Relaxed structures: Im-3m Li(100) on Cmcm ZrSi(010)

9 cells of Li(100) on 8 of ZrSi(010), with [010] along [101]; the film is strained by +2.1% and +1.8% in the plane and −2.8% along its normal. The learned potential PET-MAD placed the film on the substrate, for up to three pairs of terminations. DFT then relaxed up to 6 Å on each side of the interface, with the rest of the substrate held and the rest of the film rigid, and the same atoms of each slab alone.

The interface (Li63Si48Zr48), relaxed in r2SCAN+rVV10:
159
Lattice="7.5011 7.5257 0 -7.5011 7.5257 0 0 0 38.4" pbc="T T F"
Si -2.815 3.761 6.779
Si 0.936 3.761 6.779
Si -6.565 7.524 6.779
Si -2.815 7.524 6.779
Si 0.936 7.524 6.779
Si 4.686 7.524 6.779
Si -2.815 11.286 6.779
Si 0.936 11.286 6.779
Zr -0.939 1.88 7.291
Zr -4.69 5.642 7.291
Zr -0.939 5.642 7.291
Zr 2.811 5.642 7.291
Zr -4.69 9.405 7.291
Zr -0.939 9.405 7.291
Zr 2.811 9.405 7.291
Zr -0.94 13.168 7.291
Zr -2.813 3.762 9.476
Zr 0.937 3.762 9.476
Zr -6.564 7.525 9.476
Zr -2.813 7.525 9.476
Zr 0.937 7.525 9.476
Zr 4.688 7.525 9.476
Zr -2.813 11.288 9.476
Zr 0.937 11.288 9.476
Si -0.938 1.882 10.078
Si -4.689 5.645 10.078
Si -0.938 5.645 10.078
Si 2.812 5.645 10.078
Si -4.689 9.408 10.078
Si -0.938 9.408 10.078
Si 2.812 9.408 10.078
Si -0.938 13.171 10.078
Si 0.938 1.881 11.639
Si -2.813 5.644 11.639
Si 0.938 5.644 11.639
Si 4.688 5.644 11.639
Si -2.813 9.407 11.639
Si 0.938 9.407 11.639
Si 4.688 9.407 11.639
Si 0.938 13.17 11.639
Zr -0.938 3.763 12.311
Zr 2.813 3.763 12.311
Zr -4.688 7.526 12.311
Zr -0.938 7.526 12.311
Zr 2.813 7.526 12.311
Zr 6.564 7.526 12.311
Zr -0.938 11.289 12.311
Zr 2.813 11.289 12.311
Zr 0.938 1.881 14.389
Zr -2.813 5.644 14.389
Zr 0.938 5.644 14.389
Zr 4.688 5.644 14.389
Zr -2.813 9.407 14.389
Zr 0.938 9.407 14.389
Zr 4.688 9.407 14.389
Zr 0.938 13.17 14.389
Si -0.938 3.763 15.061
Si 2.813 3.763 15.061
Si -4.688 7.526 15.061
Si -0.938 7.526 15.061
Si 2.813 7.526 15.061
Si 6.564 7.526 15.061
Si -0.938 11.289 15.061
Si 2.813 11.289 15.061
Si -2.811 3.762 16.625
Si 0.936 3.762 16.625
Si -6.567 7.526 16.648
Si -2.813 7.526 16.638
Si 0.938 7.526 16.637
Si 4.692 7.526 16.648
Si -2.811 11.29 16.625
Si 0.936 11.289 16.625
Zr -0.937 1.894 17.311
Zr -4.686 5.64 17.273
Zr -0.937 5.642 17.292
Zr 2.811 5.641 17.274
Zr -4.686 9.411 17.273
Zr -0.937 9.41 17.295
Zr 2.811 9.411 17.274
Zr -0.937 13.158 17.309
Zr -2.825 3.773 19.34
Zr 0.952 3.775 19.339
Zr -2.825 11.28 19.34
Zr 0.952 11.278 19.339
Zr -6.584 7.527 19.386
Zr -2.79 7.526 19.357
Zr 0.915 7.526 19.355
Zr 4.713 7.527 19.388
Si -4.688 5.664 20.016
Si 2.814 5.667 20.018
Si -4.687 9.388 20.017
Si 2.814 9.386 20.019
Si -0.938 5.642 20.076
Si -0.939 9.41 20.086
Si -0.935 1.929 20.169
Si -0.935 13.125 20.165
Li -4.552 7.524 21.791
Li 2.673 7.524 21.797
Li 1.081 1.992 21.869
Li -0.931 3.953 21.887
Li 4.559 5.532 21.867
Li 4.556 9.518 21.869
Li -0.929 11.111 21.885
Li 1.076 13.06 21.867
Li 6.57 7.524 21.952
Li -0.932 7.516 22.105
Li 1.63 5.044 22.331
Li -3.468 5.07 22.32
Li -3.436 9.958 22.307
Li 1.608 9.992 22.325
Li -0.924 2.159 23.868
Li -0.924 12.885 23.875
Li -6.159 7.52 23.99
Li 4.308 7.52 23.989
Li -0.916 5.102 24.727
Li -3.24 7.515 24.73
Li 1.399 7.514 24.737
Li -0.915 9.931 24.72
Li 1.707 2.731 24.846
Li 3.958 4.772 24.845
Li 3.954 10.261 24.848
Li 1.703 12.303 24.847
Li 6.58 7.52 25.539
Li -0.919 2.498 26.774
Li -3.419 5.007 26.774
Li 1.582 5.007 26.774
Li -5.919 7.515 26.774
Li -0.919 7.515 26.774
Li 4.082 7.515 26.774
Li -3.419 10.024 26.774
Li 1.582 10.024 26.774
Li -0.919 12.533 26.774
Li 1.579 2.5 28.415
Li -0.921 5.009 28.415
Li 4.08 5.009 28.415
Li -3.421 7.517 28.415
Li 1.579 7.517 28.415
Li 6.58 7.517 28.415
Li -0.921 10.026 28.415
Li 4.08 10.026 28.415
Li 1.579 12.534 28.415
Li -0.922 2.505 30.028
Li -3.422 5.014 30.028
Li 1.579 5.014 30.028
Li -5.923 7.522 30.028
Li -0.922 7.522 30.028
Li 4.079 7.522 30.028
Li -3.422 10.031 30.028
Li 1.579 10.031 30.028
Li -0.922 12.54 30.028
Li 1.575 2.507 31.823
Li -0.925 5.015 31.823
Li 4.075 5.015 31.823
Li -3.426 7.524 31.823
Li 1.575 7.524 31.823
Li 6.576 7.524 31.823
Li -0.925 10.032 31.823
Li 4.075 10.032 31.823
Li 1.575 12.541 31.823

The strained slab of Im-3m Li(100) alone (Li63), relaxed in r2SCAN+rVV10:
63
Lattice="7.5011 7.5257 0 -7.5011 7.5257 0 0 0 24" pbc="T T F"
Li 1.585 2.489 6.772
Li -0.915 4.997 6.772
Li 4.086 4.997 6.772
Li -3.416 7.506 6.772
Li 1.585 7.506 6.772
Li 6.586 7.506 6.772
Li -0.915 10.014 6.772
Li 4.086 10.014 6.772
Li 1.585 12.523 6.772
Li -0.915 2.488 8.624
Li -3.415 4.996 8.624
Li 1.586 4.996 8.624
Li -5.915 7.505 8.624
Li -0.915 7.505 8.624
Li 4.086 7.505 8.624
Li -3.415 10.014 8.624
Li 1.586 10.014 8.624
Li -0.915 12.522 8.624
Li 1.587 2.486 10.36
Li -0.914 4.995 10.36
Li 4.087 4.995 10.36
Li -3.414 7.504 10.36
Li 1.587 7.503 10.36
Li 6.587 7.503 10.36
Li -0.914 10.012 10.36
Li 4.087 10.012 10.36
Li 1.587 12.521 10.36
Li -0.913 2.485 12.002
Li -3.413 4.994 12.002
Li 1.587 4.994 12.002
Li -5.914 7.502 12.002
Li -0.913 7.502 12.002
Li 4.088 7.502 12.002
Li -3.413 10.011 12.002
Li 1.587 10.011 12.002
Li -0.913 12.519 12.002
Li 1.585 2.487 13.643
Li -0.915 4.996 13.643
Li 4.085 4.996 13.643
Li -3.416 7.504 13.643
Li 1.585 7.504 13.643
Li 6.586 7.504 13.643
Li -0.915 10.013 13.643
Li 4.085 10.013 13.643
Li 1.585 12.521 13.643
Li -0.916 2.492 15.256
Li -3.416 5.001 15.256
Li 1.584 5.001 15.256
Li -5.917 7.509 15.256
Li -0.916 7.509 15.256
Li 4.085 7.509 15.256
Li -3.417 10.018 15.256
Li 1.584 10.018 15.256
Li -0.916 12.526 15.256
Li 1.581 2.494 17.052
Li -0.92 5.002 17.052
Li 4.081 5.002 17.052
Li -3.42 7.511 17.052
Li 1.581 7.511 17.052
Li 6.582 7.511 17.052
Li -0.92 10.019 17.052
Li 4.081 10.019 17.052
Li 1.581 12.528 17.052
